Relaxed point defects in BSc8Pt24 (Pm-3m)

Each is one defect in a periodic cell, named by the atoms that it adds and removes. Nearby atoms may have rearranged, and its site needn't be the most stable one. Unless it was free, the lattice is the bulk crystal's, which may come from another functional.

One Sc vacancy (B2Pt48Sc15), relaxed in r2SCAN:
65
Lattice="8.0097 8.0097 0 8.0097 0 8.0097 -16.0194 -16.0194 -16.0194" pbc="T T T"
B -15.991 -15.991 -15.991
Pt -12.047 -12.047 -14.014
Sc -10.046 -10.046 -13.993
Pt -7.986 -7.986 -13.911
Pt -12.047 -14.014 -12.047
Pt -10.026 -12.02 -12.02
Pt -8.011 -10.03 -12.018
Pt -5.985 -7.989 -12.032
Pt -8.006 -8.006 -10.109
Sc -10.046 -13.993 -10.046
Pt -8.011 -12.018 -10.03
Sc -10.04 -10.04 -10.04
Sc -5.982 -10.039 -10.039
Pt -4.007 -8.006 -10.034
Sc -5.982 -5.982 -10.05
Pt -4.01 -4.01 -10.026
Pt -7.986 -13.911 -7.986
Pt -5.985 -12.032 -7.989
Pt -8.006 -10.109 -8.006
Pt -4.007 -10.034 -8.006
B -8.013 -8.013 -8.013
Pt -5.917 -8.012 -8.012
Pt -2.08 -8.009 -8.009
Pt -4.004 -5.99 -8.01
Pt -2.021 -4.008 -8.011
Sc -5.982 -10.05 -5.982
Pt -4.004 -8.01 -5.99
Sc -5.981 -5.981 -5.981
Sc -2.014 -5.981 -5.981
Pt -4.005 -4.005 -6.002
Pt 0.021 -4.022 -5.985
Sc -2.029 -2.029 -5.982
Pt -0.002 -0.002 -5.917
Pt -4.01 -10.026 -4.01
Pt -2.021 -8.011 -4.008
Pt -4.005 -6.002 -4.005
Pt 0.021 -5.985 -4.022
Pt -2.005 -4.006 -4.006
Pt 2.005 -4.038 -4.038
Pt 0.003 -2.024 -4.007
Pt 2.02 -0.001 -4.004
Pt 0.001 0.001 -2.08
Sc -2.029 -5.982 -2.029
Pt 0.003 -4.007 -2.024
Sc -2.027 -2.027 -2.027
Sc 2.027 -2.036 -2.036
Pt 4.001 -0.001 -2.021
Sc 2.028 2.028 -2.014
Pt 4.004 4.004 -2.005
Pt -0.002 -5.917 -0.002
Pt 2.02 -4.004 -0.001
Pt 0.001 -2.08 0.001
Pt 4.001 -2.021 -0.001
Pt 2.109 0.024 0.024
Pt 5.91 0.003 0.003
Pt 3.987 2.025 0.021
Pt 5.986 4.003 0.003
Sc 2.028 -2.014 2.028
Pt 3.987 0.021 2.025
Sc 5.97 2.028 2.028
Pt 8.009 4.006 2.02
Pt 4.004 -2.005 4.004
Pt 5.986 0.003 4.003
Pt 8.009 2.02 4.006
Pt 10.017 4.005 4.005
